Relaxed point defects in AuSeRb (Cmcm)

Each is one defect in a periodic cell, named by the atoms that it adds and removes. Nearby atoms may have rearranged, and its site needn't be the most stable one. Unless it was free, the lattice is the bulk crystal's, which may come from another functional.

One Se vacancy (Au16Rb16Se15, charge -2), relaxed in r2SCAN+rVV10:
47
Lattice="6.7173 -8.349 -6.6884 6.7173 8.349 -6.6884 6.7173 -8.349 6.6884" pbc="T T T"
Se 10.085 -5.919 -8.435
Se 16.791 -5.922 -8.428
Rb 13.437 -5.387 -8.437
Rb 10.302 -1.044 -8.394
Se 10.063 2.434 -8.289
Se 13.486 -2.151 -8.193
Au 13.46 -0.178 -6.771
Au 10.027 -4.165 -6.745
Au 6.734 -0.108 -6.628
Au 6.747 -7.504 -6.407
Rb 9.888 -7.168 -5.006
Rb 16.995 -7.168 -5.02
Se 13.442 -6.741 -5.016
Rb 6.716 -3.639 -5.026
Rb 13.433 -3.256 -5.028
Se 9.953 -2.449 -5.022
Rb 10.071 1.032 -5.02
Se 6.712 1.738 -5.029
Rb 6.716 5.998 -5.029
Au 6.7 -7.538 -3.564
Au 6.69 -0.103 -3.425
Au 13.462 -8.472 -3.31
Au 3.404 -4.162 -3.292
Au 10.028 -4.162 -3.295
Au 13.401 -0.184 -3.313
Rb 13.435 -13.604 -2.007
Se 13.375 -2.138 -1.869
Rb 9.949 -9.397 -1.694
Se 6.66 -1.848 -1.744
Rb 10.196 -1.048 -1.65
Se 13.481 -10.212 -1.612
Se 10.07 -5.917 -1.602
Rb 13.428 -5.377 -1.614
Rb 3.12 -1.042 -1.634
Rb 6.71 -5.225 -1.35
Au 10.116 -12.512 -0.051
Au 3.346 -4.125 0.045
Au 10.082 -4.125 0.043
Au 6.692 -0.117 -0.039
Se 10.194 -10.796 1.673
Rb 10.07 -7.318 1.672
Se 6.713 -6.772 1.651
Rb 6.716 -3.161 1.668
Se 3.437 -2.316 1.677
Se 9.996 -2.313 1.671
Au 3.35 -4.128 3.305
Au 10.087 -4.126 3.299

One Se vacancy (Au16Rb16Se15, charge -1, atomic moments summing to 0.6 μB), loosely relaxed in r2SCAN+rVV10:
47
Lattice="6.7173 -8.349 -6.6884 6.7173 8.349 -6.6884 6.7173 -8.349 6.6884" pbc="T T T"
Se 10.091 -5.94 -8.365
Se 16.789 -5.95 -8.359
Rb 13.44 -5.249 -8.353
Se 13.483 -1.815 -8.375
Rb 10.187 -1.07 -8.405
Se 10.056 2.405 -8.362
Au 10.059 -4.167 -6.697
Au 6.734 -0.008 -6.675
Au 13.455 -0.035 -6.731
Au 6.745 -8.114 -6.35
Rb 9.885 -7.253 -5.012
Rb 16.995 -7.253 -5.025
Se 13.441 -6.657 -5.02
Rb 6.716 -3.19 -5.029
Rb 13.433 -3.087 -5.013
Se 10.042 -2.408 -5.015
Rb 10.081 1.064 -5.023
Se 6.711 1.793 -5.026
Rb 6.716 5.403 -5.023
Au 6.695 -8.156 -3.627
Au 6.692 -0.009 -3.38
Au 13.457 -8.395 -3.321
Au 3.374 -4.169 -3.339
Au 10.06 -4.171 -3.338
Au 13.408 -0.019 -3.328
Rb 13.439 -13.694 -1.683
Rb 10.058 -9.423 -1.708
Se 10.078 -5.953 -1.678
Rb 6.71 -5.338 -1.682
Rb 13.426 -5.224 -1.687
Se 6.66 -1.8 -1.728
Se 13.479 -10.154 -1.632
Se 13.377 -1.759 -1.643
Rb 3.243 -1.064 -1.632
Rb 10.076 -1.07 -1.643
Au 10.084 -12.519 -0.009
Au 3.365 -4.177 -0.001
Au 10.061 -4.182 -0.008
Au 6.694 -0.048 -0.031
Se 10.107 -10.757 1.672
Rb 10.057 -7.286 1.669
Se 6.712 -6.613 1.65
Rb 6.716 -3.142 1.663
Se 3.392 -2.412 1.675
Se 10.04 -2.411 1.661
Au 3.374 -4.181 3.345
Au 10.068 -4.176 3.336

One Au vacancy (Au15Rb16Se16, charge -1), relaxed in r2SCAN+rVV10:
47
Lattice="6.7173 -8.349 -6.6884 6.7173 8.349 -6.6884 6.7173 -8.349 6.6884" pbc="T T T"
Se 10.11 -5.961 -8.385
Se 16.749 -5.962 -8.386
Rb 13.431 -5.204 -8.405
Se 13.436 -1.774 -8.367
Rb 10.087 -1.069 -8.366
Se 10.062 2.418 -8.344
Au 10.08 -4.188 -6.714
Au 16.787 -4.189 -6.715
Rb 6.725 5.544 -5.219
Rb 10.016 -7.255 -5.011
Rb 16.854 -7.255 -5.01
Se 13.435 -6.608 -4.997
Rb 6.72 -3.12 -5.003
Rb 13.437 -3.108 -5.026
Se 10.065 -2.421 -5.042
Rb 10.087 1.065 -5.023
Se 6.719 1.806 -5.047
Se 6.718 -6.506 -4.922
Au 6.721 0.034 -3.367
Au 13.437 -0.04 -3.369
Au 13.435 -8.384 -3.327
Au 6.719 -8.31 -3.329
Au 10.078 -4.176 -3.349
Se 13.44 -1.845 -1.777
Rb 10.067 -9.418 -1.678
Se 10.09 -5.932 -1.656
Rb 6.718 -5.243 -1.672
Rb 13.435 -5.23 -1.692
Se 6.723 -1.744 -1.698
Rb 3.304 -1.097 -1.688
Rb 10.141 -1.097 -1.688
Se 13.435 -10.157 -1.648
Rb 13.431 -13.894 -1.479
Au 6.719 -8.35 -0.005
Au 13.436 -8.35 -0.004
Au 3.367 -4.165 0.016
Au 10.074 -4.166 0.015
Au 6.721 -0.001 -0.004
Se 10.092 -10.771 1.645
Rb 10.068 -7.284 1.666
Se 6.718 -6.577 1.667
Rb 6.723 -3.146 1.711
Se 3.405 -2.389 1.684
Se 10.045 -2.389 1.683
Au 10.078 -12.525 3.339
Au 3.359 -4.176 3.337
Au 10.078 -4.176 3.337

One interstitial Au atom (Au17Rb16Se16, charge +1), relaxed in r2SCAN+rVV10:
49
Lattice="6.7173 -8.349 -6.6884 6.7173 8.349 -6.6884 6.7173 -8.349 6.6884" pbc="T T T"
Rb 10.387 -0.822 -8.867
Se 10.32 -5.941 -8.452
Se 17.008 -5.889 -8.41
Se 9.906 2.502 -8.418
Rb 13.655 -5.29 -8.291
Se 13.513 -1.835 -8.292
Au 10.371 -4.165 -6.813
Au 8.419 -2.072 -6.689
Au 6.751 8.282 -6.669
Au 13.503 -8.362 -6.564
Au 13.355 -0.063 -6.626
Rb 16.917 -7.19 -5.188
Rb 10.211 -7.261 -5.123
Se 10.314 -2.319 -5.144
Rb 9.825 1.169 -5.099
Se 6.859 -6.671 -4.975
Rb 13.551 -3.179 -4.961
Rb 6.776 5.233 -4.985
Se 6.441 1.78 -4.93
Se 13.58 -6.647 -4.845
Rb 6.467 -3.344 -4.51
Au 9.976 -4.109 -3.518
Au 10.204 -12.463 -3.379
Au 16.669 -4.1 -3.413
Au 3.476 4.191 -3.422
Au 6.873 -8.411 -3.286
Au 6.606 -0.002 -3.272
Au 13.312 -0.047 -3.329
Au 13.553 -8.397 -3.175
Se 9.897 -5.855 -1.846
Rb 10.016 -9.325 -1.745
Se 13.412 -1.818 -1.669
Rb 3.333 -1.046 -1.719
Rb 10.07 -1.018 -1.726
Rb 13.653 -13.678 -1.6
Rb 13.272 -5.251 -1.572
Se 6.729 -1.744 -1.574
Se 13.244 -10.19 -1.547
Rb 6.563 -5.32 -1.507
Au 10.174 -12.445 -0.074
Au 10.005 -4.142 -0.127
Au 3.329 -4.1 -0.039
Au 13.147 -8.353 0.128
Se 10.066 -10.675 1.597
Rb 9.83 -7.22 1.594
Se 10.101 -2.411 1.571
Se 3.418 -2.346 1.646
Se 6.47 -6.619 1.707
Rb 6.757 -3.14 1.72

Se in place of one Rb atom (Au16Rb15Se17, charge +1), relaxed in r2SCAN+rVV10:
48
Lattice="6.7173 -8.349 -6.6884 6.7173 8.349 -6.6884 6.7173 -8.349 6.6884" pbc="T T T"
Au 10.12 -4.16 -10.004
Au 13.439 -0.049 -9.935
Se 16.82 -5.915 -8.375
Rb 13.53 -5.238 -8.415
Rb 9.903 -1.047 -8.426
Se 10.11 2.434 -8.352
Se 10.209 -5.861 -8.266
Se 13.263 -1.788 -8.235
Au 13.51 -8.25 -6.662
Au 9.691 -4.152 -6.639
Au 13.406 0.029 -6.627
Rb 10.431 -7.273 -5.021
Rb 17.017 -7.295 -5.017
Se 7.05 -6.785 -5.036
Se 13.75 -6.442 -5.028
Se 6.648 -3.832 -5.028
Rb 12.881 -3.137 -5.035
Se 8.85 -2.545 -5.011
Rb 10.122 1.109 -5.02
Se 6.786 1.775 -5.026
Rb 6.684 5.253 -5.034
Au 10.078 -12.493 -3.357
Au 13.513 -8.25 -3.391
Au 9.695 -4.158 -3.392
Au 6.677 0.002 -3.354
Au 13.407 0.026 -3.438
Au 3.735 -4.201 -3.333
Se 13.282 -10.031 -1.755
Se 10.216 -5.875 -1.774
Se 13.262 -1.792 -1.834
Rb 13.482 -13.51 -1.693
Rb 9.949 -9.4 -1.705
Rb 6.77 -5.164 -1.673
Rb 13.536 -5.238 -1.643
Se 6.563 -1.683 -1.609
Rb 3.233 -1.043 -1.639
Rb 9.904 -1.044 -1.609
Au 13.43 -0.048 -0.136
Au 10.451 -12.552 -0.014
Au 13.399 -8.346 -0.01
Au 10.123 -4.166 -0.044
Au 3.363 -4.143 0.006
Se 11.168 -10.951 1.669
Rb 10.163 -7.231 1.669
Se 6.807 -6.49 1.657
Rb 6.672 -3.018 1.66
Se 3.301 -2.369 1.669
Se 10.044 -2.435 1.662

Se in place of one Rb atom (Au16Rb15Se17, charge -1), relaxed in r2SCAN+rVV10:
48
Lattice="6.7173 -8.349 -6.6884 6.7173 8.349 -6.6884 6.7173 -8.349 6.6884" pbc="T T T"
Au 13.443 -0.163 -9.974
Se 10.082 -5.96 -8.372
Se 16.781 -5.955 -8.369
Rb 13.432 -5.316 -8.437
Rb 10.067 -1.093 -8.369
Se 10.073 2.39 -8.362
Se 13.442 -1.844 -8.216
Au 9.951 -4.208 -6.684
Au 10.067 4.157 -6.692
Au 13.443 -8.213 -6.516
Rb 10.143 -7.286 -5.022
Rb 16.744 -7.287 -5.022
Se 6.726 -6.84 -5.026
Se 13.446 -6.255 -5.03
Rb 13.376 -2.988 -5.025
Se 6.714 -2.778 -5.032
Se 9.436 -2.516 -5.022
Rb 10.072 1.047 -5.023
Se 6.715 1.634 -5.026
Rb 6.715 5.149 -5.029
Au 13.445 -8.213 -3.542
Au 3.488 -4.209 -3.362
Au 9.954 -4.207 -3.362
Au 10.063 4.159 -3.353
Au 6.72 -0.096 -3.299
Rb 6.72 -4.992 -2.178
Se 13.442 -10.005 -1.944
Se 13.439 -1.846 -1.834
Rb 10.097 -9.443 -1.678
Se 10.086 -5.958 -1.674
Rb 3.378 -1.094 -1.676
Rb 10.066 -1.091 -1.675
Rb 13.44 -5.32 -1.619
Se 6.723 -1.659 -1.422
Rb 13.433 -13.343 -1.189
Au 13.437 -8.442 -0.068
Au 13.439 -0.163 -0.078
Au 10.205 -12.557 0.01
Au 6.72 -8.288 0.008
Au 10.087 -4.192 -0.004
Se 10.744 -10.869 1.67
Rb 10.075 -7.304 1.664
Se 6.715 -6.512 1.665
Rb 6.714 -3.132 1.66
Se 3.328 -2.419 1.665
Se 10.101 -2.42 1.667
Au 6.719 -8.288 3.322
Au 10.082 -4.193 3.335

Se in place of one Rb atom (Au16Rb15Se17, charge -3), loosely relaxed in r2SCAN+rVV10:
48
Lattice="6.7173 -8.349 -6.6884 6.7173 8.349 -6.6884 6.7173 -8.349 6.6884" pbc="T T T"
Au 13.431 -0.216 -10.126
Au 10.09 -4.059 -9.834
Se 10.133 2.408 -8.561
Rb 13.434 -5.38 -8.535
Se 13.422 -1.897 -8.381
Rb 10.021 -1.233 -7.987
Se 10.139 -5.465 -7.856
Se 16.727 -5.473 -7.86
Au 13.427 -0.038 -6.79
Au 10.101 4.109 -6.824
Au 13.451 -8.32 -6.672
Au 8.687 -4.128 -6.256
Se 6.717 -6.87 -5.153
Rb 13.424 -3.165 -5.198
Se 6.707 -3.089 -5.218
Se 6.716 1.601 -5.188
Se 13.428 -6.435 -5.126
Rb 6.723 5.09 -5.106
Rb 10.095 -7.29 -4.965
Rb 16.767 -7.288 -4.972
Rb 10.078 1.276 -4.872
Se 10.396 -1.978 -4.711
Au 13.425 -8.372 -3.627
Au 13.455 -0.181 -3.459
Au 6.737 -0.133 -3.465
Au 10.17 -4.023 -3.429
Au 10.071 -12.419 -3.151
Rb 6.705 -5.022 -2.369
Se 13.422 -10.148 -2.022
Rb 13.442 -13.783 -1.869
Se 9.999 -5.938 -1.854
Rb 13.427 -5.415 -1.787
Se 13.471 -2 -1.794
Se 6.76 -1.724 -1.625
Rb 3.36 -0.954 -1.548
Rb 10.15 -0.943 -1.545
Rb 10.108 -9.594 -1.3
Au 13.425 -8.564 -0.15
Au 10.051 -4.228 -0.125
Au 13.457 -0.266 -0.113
Au 11.472 -12.494 0.414
Rb 6.725 -3.227 1.486
Se 6.715 -6.668 1.613
Se 3.357 -2.552 1.625
Se 10.092 -2.538 1.633
Rb 10.073 -7.065 1.821
Se 9.735 -10.314 1.978
Au 9.961 -12.366 3.25

Se in place of one Rb atom (Au16Rb15Se17, charge -2, atomic moments summing to 0.7 μB), relaxed in r2SCAN+rVV10:
48
Lattice="6.7173 -8.349 -6.6884 6.7173 8.349 -6.6884 6.7173 -8.349 6.6884" pbc="T T T"
Au 13.431 -0.172 -10.176
Au 10.083 -4.071 -9.868
Rb 13.435 -5.338 -8.516
Se 13.417 -1.851 -8.419
Se 10.136 2.328 -8.38
Rb 10.026 -1.197 -8.077
Se 16.806 -5.552 -7.951
Se 10.065 -5.551 -7.948
Au 13.424 0.01 -6.837
Au 13.448 -8.278 -6.655
Au 10.098 4.107 -6.72
Au 8.829 -4.04 -6.273
Se 6.715 -3.101 -5.301
Se 6.717 -6.836 -5.216
Rb 13.427 -3.094 -5.213
Se 13.437 -6.371 -5.127
Se 6.716 1.61 -5.132
Rb 6.732 5.121 -5.132
Rb 10.107 -7.256 -4.97
Rb 16.762 -7.259 -4.965
Se 10.199 -2.264 -4.786
Rb 10.071 1.166 -4.824
Au 13.427 -8.306 -3.62
Au 13.449 -0.089 -3.502
Au 6.731 -0.125 -3.417
Au 10.185 -4.153 -3.28
Au 16.679 -4.155 -3.276
Au 10.08 -12.417 -3.18
Rb 6.708 -5.003 -2.382
Se 13.417 -10.081 -2.014
Rb 13.435 -13.658 -1.895
Se 13.464 -1.941 -1.901
Se 10.006 -6.022 -1.699
Rb 13.429 -5.406 -1.733
Se 6.746 -1.716 -1.581
Rb 3.38 -0.991 -1.568
Rb 10.107 -0.992 -1.564
Rb 10.092 -9.54 -1.395
Au 13.451 -0.223 -0.19
Au 13.424 -8.527 -0.119
Au 10.059 -4.245 -0.036
Au 11.311 -12.382 0.414
Rb 6.73 -3.168 1.517
Se 6.717 -6.613 1.558
Se 10.112 -2.49 1.65
Se 3.347 -2.484 1.651
Se 9.95 -10.62 1.899
Rb 10.081 -7.185 1.861

Se in place of one Au atom (Au15Rb16Se17, charge +1), relaxed in r2SCAN+rVV10:
48
Lattice="6.7173 -8.349 -6.6884 6.7173 8.349 -6.6884 6.7173 -8.349 6.6884" pbc="T T T"
Au 13.4 -0.123 -10.009
Rb 13.496 -5.283 -8.392
Se 13.248 -1.877 -8.354
Se 10.118 -5.967 -8.34
Se 16.885 -6.012 -8.273
Rb 9.935 -1.125 -8.298
Se 9.968 2.414 -8.296
Se 19.324 -7.674 -6.977
Au 13.364 -0.05 -6.759
Au 10.078 -4.215 -6.657
Au 16.835 -4.248 -6.605
Au 10.015 4.169 -6.617
Se 13.573 -6.551 -5.098
Rb 6.677 -3.129 -5.087
Rb 6.712 5.261 -5.062
Rb 10.313 -7.35 -5.015
Se 6.984 -6.809 -5.031
Rb 13.389 -3.077 -5.006
Se 10.035 -2.443 -4.984
Rb 10.136 1.045 -4.986
Se 6.799 1.792 -4.979
Rb 16.796 -7.358 -4.764
Au 13.443 -8.283 -3.39
Au 9.998 -4.248 -3.355
Au 6.75 -0.023 -3.358
Au 10.166 -12.583 -3.251
Au 16.707 -4.179 -3.291
Au 3.41 4.135 -3.348
Rb 13.58 -13.352 -1.986
Se 13.282 -10.013 -1.697
Se 9.965 -6.027 -1.7
Rb 6.618 -5.271 -1.697
Rb 13.321 -5.216 -1.67
Se 6.728 -1.809 -1.701
Rb 10.012 -1.176 -1.677
Rb 3.475 -1.073 -1.654
Rb 9.917 -9.485 -1.606
Se 13.54 -1.318 -1.398
Au 6.79 -0.003 -0.056
Au 13.417 -8.293 0.012
Au 10.025 -4.248 -0.029
Se 6.796 -6.604 1.547
Rb 6.712 -3.051 1.583
Se 10.086 -2.475 1.642
Se 10.026 -10.784 1.706
Rb 10.163 -7.3 1.674
Se 3.346 -2.455 1.78
Au 6.856 -8.258 3.313

Se in place of one Au atom (Au15Rb16Se17, charge -1), relaxed in r2SCAN+rVV10:
48
Lattice="6.7173 -8.349 -6.6884 6.7173 8.349 -6.6884 6.7173 -8.349 6.6884" pbc="T T T"
Se 10.108 -5.945 -8.37
Se 16.751 -5.946 -8.372
Rb 13.431 -5.237 -8.402
Rb 10.072 -1.068 -8.371
Se 10.075 2.405 -8.353
Se 13.429 -1.803 -8.33
Se 6.724 -8.347 -6.684
Au 10.078 -4.174 -6.698
Au 16.791 -4.175 -6.7
Au 6.717 -0.001 -6.684
Rb 9.95 -7.287 -5.07
Rb 16.919 -7.287 -5.072
Rb 13.435 -3.179 -5.103
Rb 6.723 5.414 -5.1
Se 13.435 -6.622 -4.987
Rb 6.718 -3.075 -4.993
Se 10.074 -2.408 -5.023
Rb 10.083 1.066 -5.008
Se 6.721 1.807 -5.044
Se 6.716 -6.431 -4.763
Au 13.446 -0.111 -3.517
Au 6.725 0.038 -3.365
Au 13.433 -8.392 -3.32
Au 3.36 -4.177 -3.345
Au 10.076 -4.177 -3.344
Au 3.361 4.174 -3.344
Au 6.715 -8.242 -3.162
Se 13.451 -1.925 -1.92
Rb 10.069 -9.418 -1.682
Se 10.079 -5.944 -1.664
Rb 13.435 -5.279 -1.691
Se 6.73 -1.732 -1.698
Rb 13.431 -13.761 -1.586
Se 13.429 -10.157 -1.637
Rb 6.718 -5.175 -1.579
Rb 3.247 -1.065 -1.618
Rb 10.217 -1.066 -1.618
Au 6.717 -8.35 0.007
Au 3.364 -4.178 0.01
Au 10.076 -4.178 0.01
Au 6.723 -0.002 0.001
Se 10.079 -10.759 1.664
Rb 10.078 -7.283 1.683
Se 6.721 -6.546 1.654
Rb 6.723 -3.114 1.719
Se 3.402 -2.407 1.681
Se 10.045 -2.406 1.682
Au 3.359 -4.176 3.343

Rb in place of one Se atom (Au16Rb17Se15, charge +1), relaxed in r2SCAN+rVV10:
48
Lattice="6.7173 -8.349 -6.6884 6.7173 8.349 -6.6884 6.7173 -8.349 6.6884" pbc="T T T"
Au 13.442 -0.319 -13.002
Au 13.436 -0.327 -10.415
Se 10.19 2.302 -8.493
Rb 10.153 -1.163 -8.379
Se 10.007 -6.02 -8.274
Rb 13.436 -5.137 -8.328
Se 13.473 -1.692 -8.314
Se 16.884 -6.046 -8.234
Au 10.112 4.031 -6.765
Au 13.311 -8.199 -6.659
Au 9.971 -4.251 -6.615
Rb 9.936 -7.482 -5.022
Rb 16.423 -7.489 -5.02
Se 13.169 -6.402 -5.024
Rb 6.26 -5.688 -5.005
Rb 13.535 -2.993 -5.022
Rb 6.874 -2.481 -5.028
Se 10.163 -2.426 -5.013
Rb 10.087 1.029 -5.019
Se 6.702 1.77 -5.023
Rb 6.69 5.029 -5.024
Au 13.305 -8.197 -3.388
Au 9.976 -4.255 -3.415
Au 3.49 -4.23 -3.405
Au 10.104 4.031 -3.274
Au 3.332 4.063 -3.299
Au 6.722 0.154 -3.217
Rb 13.461 -13.474 -1.957
Se 13.466 -10.004 -1.776
Se 10.023 -6.028 -1.762
Rb 10.073 -9.492 -1.705
Rb 13.453 -5.134 -1.716
Se 13.486 -1.688 -1.724
Rb 10.163 -1.163 -1.654
Se 6.761 -1.656 -1.584
Rb 3.367 -1.14 -1.642
Rb 6.764 -5.118 -1.385
Au 13.432 -8.192 -0.143
Au 10.057 -4.29 -0.051
Au 6.722 -8.262 0.001
Au 10.204 -12.58 0.058
Se 10.214 -10.758 1.671
Rb 10.037 -7.307 1.671
Se 6.695 -6.485 1.668
Rb 6.701 -2.963 1.668
Se 3.31 -2.63 1.668
Se 10.091 -2.571 1.667
Au 6.727 -8.261 3.334

Rb in place of one Se atom (Au16Rb17Se15, charge +2, atomic moments summing to 0.7 μB), relaxed in r2SCAN+rVV10:
48
Lattice="6.7173 -8.349 -6.6884 6.7173 8.349 -6.6884 6.7173 -8.349 6.6884" pbc="T T T"
Au 13.426 -0.373 -12.986
Au 13.439 -0.378 -10.418
Se 10.199 2.296 -8.487
Rb 10.132 -1.175 -8.403
Se 9.987 -6.025 -8.283
Rb 13.43 -5.147 -8.322
Se 13.483 -1.63 -8.273
Se 16.89 -6.05 -8.241
Au 10.111 4.023 -6.758
Au 13.3 -8.192 -6.657
Au 9.991 -4.256 -6.627
Rb 9.93 -7.473 -5.024
Rb 16.382 -7.48 -5.021
Se 13.137 -6.399 -5.025
Rb 6.23 -5.721 -5.01
Rb 13.562 -3.014 -5.019
Rb 6.895 -2.5 -5.028
Se 10.197 -2.443 -5.015
Rb 10.045 1.017 -5.022
Se 6.692 1.76 -5.021
Rb 6.69 4.984 -5.021
Au 13.292 -8.191 -3.389
Au 9.998 -4.26 -3.41
Au 3.491 -4.235 -3.398
Au 10.104 4.023 -3.283
Au 3.328 4.053 -3.311
Au 6.724 0.15 -3.223
Rb 13.454 -13.416 -1.935
Se 13.478 -9.989 -1.771
Se 10.005 -6.035 -1.759
Se 13.496 -1.624 -1.754
Rb 10.112 -9.507 -1.725
Rb 13.451 -5.145 -1.722
Se 6.775 -1.643 -1.586
Rb 3.408 -1.154 -1.625
Rb 10.145 -1.173 -1.637
Rb 6.762 -5.065 -1.404
Au 13.433 -8.195 -0.135
Au 6.726 -8.212 0.01
Au 10.051 -4.3 -0.047
Au 10.201 -12.585 0.051
Se 10.224 -10.77 1.671
Rb 10.066 -7.321 1.669
Se 6.685 -6.472 1.672
Rb 6.698 -2.924 1.669
Se 3.298 -2.631 1.667
Se 10.102 -2.574 1.662
Au 6.731 -8.212 3.333

Au in place of one Se atom (Au17Rb16Se15, charge +1), loosely relaxed in r2SCAN+rVV10:
48
Lattice="6.7173 -8.349 -6.6884 6.7173 8.349 -6.6884 6.7173 -8.349 6.6884" pbc="T T T"
Se 13.294 -1.449 -8.715
Rb 13.388 -5.187 -8.393
Se 10.024 2.329 -8.421
Se 9.992 -6.074 -8.319
Se 16.75 -6.021 -8.295
Rb 9.941 -1.159 -8.337
Au 13.341 0.056 -6.816
Au 13.725 -8.293 -6.686
Au 10.059 4.067 -6.716
Au 9.754 -4.357 -6.628
Au 16.608 -4.255 -6.63
Au 7.163 -8.048 -6.402
Rb 10.836 -7.575 -5.015
Rb 17.398 -7.397 -5.017
Se 14.09 -6.542 -5.023
Au 8.078 -5.972 -5.024
Rb 6.308 -2.966 -5.022
Rb 13.116 -3.002 -5.026
Se 9.691 -2.52 -5.017
Rb 10.023 1.022 -5.015
Se 6.672 1.775 -5.015
Rb 6.705 5.263 -5.019
Au 7.162 -8.049 -3.646
Au 13.729 -8.29 -3.356
Au 9.745 -4.359 -3.409
Au 16.604 -4.255 -3.398
Au 6.636 0.036 -3.313
Au 3.318 4.057 -3.299
Au 10.062 4.066 -3.312
Au 13.34 0.051 -3.219
Rb 13.339 -13.535 -1.75
Se 13.315 -10.057 -1.728
Rb 9.962 -9.541 -1.652
Se 9.985 -6.074 -1.718
Rb 3.246 -1.191 -1.688
Rb 9.942 -1.162 -1.695
Rb 6.614 -5.19 -1.601
Rb 13.382 -5.184 -1.646
Se 6.594 -1.716 -1.623
Se 13.298 -1.458 -1.322
Au 10.033 -4.291 -0.05
Au 13.354 -8.309 -0.033
Se 9.706 -10.783 1.674
Rb 10.035 -7.343 1.671
Se 6.677 -6.662 1.673
Rb 6.693 -3.104 1.668
Se 10.056 -2.569 1.67
Se 3.332 -2.545 1.675

Au in place of one Se atom (Au17Rb16Se15, charge -1), relaxed in r2SCAN+rVV10:
48
Lattice="6.7173 -8.349 -6.6884 6.7173 8.349 -6.6884 6.7173 -8.349 6.6884" pbc="T T T"
Se 10.09 -5.92 -8.407
Se 16.792 -5.925 -8.408
Rb 13.442 -5.296 -8.423
Rb 10.131 -1.063 -8.344
Se 10.074 2.43 -8.312
Se 13.421 -2.013 -8.018
Au 10.044 -4.172 -6.714
Au 6.711 0.001 -6.616
Au 13.428 -0.054 -6.531
Rb 10.013 -7.213 -5.018
Rb 16.88 -7.214 -5.015
Au 6.727 -7.064 -5.03
Se 13.448 -6.699 -5.013
Rb 6.713 -3.351 -5.017
Rb 13.43 -3.313 -5.032
Se 10.012 -2.432 -5.014
Rb 10.087 1.076 -5.018
Se 6.718 1.849 -5.021
Rb 6.718 5.842 -5.016
Au 13.436 -0.061 -3.52
Au 10.062 -12.484 -3.369
Au 16.812 -12.484 -3.372
Au 6.717 0.006 -3.421
Au 13.435 -8.404 -3.287
Au 3.39 -4.173 -3.319
Au 10.039 -4.176 -3.317
Au 6.715 -8.183 -2.724
Se 13.436 -2.024 -2.039
Rb 13.44 -13.523 -1.805
Se 6.717 -1.771 -1.767
Rb 9.999 -9.413 -1.654
Rb 3.292 -1.066 -1.688
Rb 10.146 -1.066 -1.689
Se 13.422 -10.13 -1.578
Se 10.083 -5.923 -1.623
Rb 13.437 -5.298 -1.613
Rb 6.721 -5.162 -1.534
Au 6.723 -0.051 -0.053
Au 10.109 -12.524 -0.027
Au 3.344 -4.134 0.03
Au 10.094 -4.135 0.027
Se 10.13 -10.781 1.67
Rb 10.067 -7.273 1.672
Se 6.719 -6.465 1.669
Rb 6.717 -3.053 1.674
Se 3.398 -2.336 1.676
Se 10.036 -2.336 1.671
Au 6.727 -8.205 6.051

Au in place of one Se atom (Au17Rb16Se15, charge -3), relaxed in r2SCAN+rVV10:
48
Lattice="6.7173 -8.349 -6.6884 6.7173 8.349 -6.6884 6.7173 -8.349 6.6884" pbc="T T T"
Se 10.079 -5.945 -8.391
Se 16.785 -5.941 -8.4
Rb 10.332 -1.101 -8.393
Rb 13.428 -5.365 -8.336
Se 10.07 2.397 -8.314
Se 13.53 -2.195 -8.104
Au 9.994 -4.188 -6.684
Au 13.471 -0.166 -6.722
Au 6.725 0.078 -6.675
Rb 6.718 5.663 -5.053
Rb 9.791 -7.24 -5.027
Rb 17.126 -7.21 -5.034
Se 13.442 -6.659 -5.024
Au 6.788 -5.976 -5.035
Rb 13.413 -3.267 -5.018
Rb 6.706 -2.8 -5.015
Se 10.069 -2.402 -5.013
Rb 10.068 1.046 -5.014
Se 6.697 1.866 -5.007
Au 13.456 -8.42 -3.368
Au 6.623 -8.113 -3.258
Au 3.397 -4.186 -3.322
Au 10.001 -4.194 -3.348
Au 6.702 0.078 -3.341
Au 13.429 -0.174 -3.225
Se 13.443 -2.262 -1.913
Rb 13.433 -13.54 -1.729
Rb 9.949 -9.426 -1.705
Rb 13.428 -5.411 -1.696
Se 6.709 -1.75 -1.722
Se 13.486 -10.082 -1.621
Se 10.071 -5.962 -1.65
Rb 6.714 -5.256 -1.643
Rb 3.158 -1.087 -1.637
Rb 10.276 -1.098 -1.641
Au 13.399 -16.408 -0.18
Au 10.103 -12.524 -0.016
Au 3.367 -4.166 0.023
Au 10.054 -4.184 0.008
Au 6.716 -0.069 0.007
Se 10.061 -10.767 1.682
Rb 10.047 -7.311 1.676
Se 6.7 -6.77 1.714
Rb 6.714 -3.229 1.652
Se 3.446 -2.366 1.672
Se 9.988 -2.389 1.661
Au 3.363 -4.161 3.323
Au 10.063 -4.176 3.321
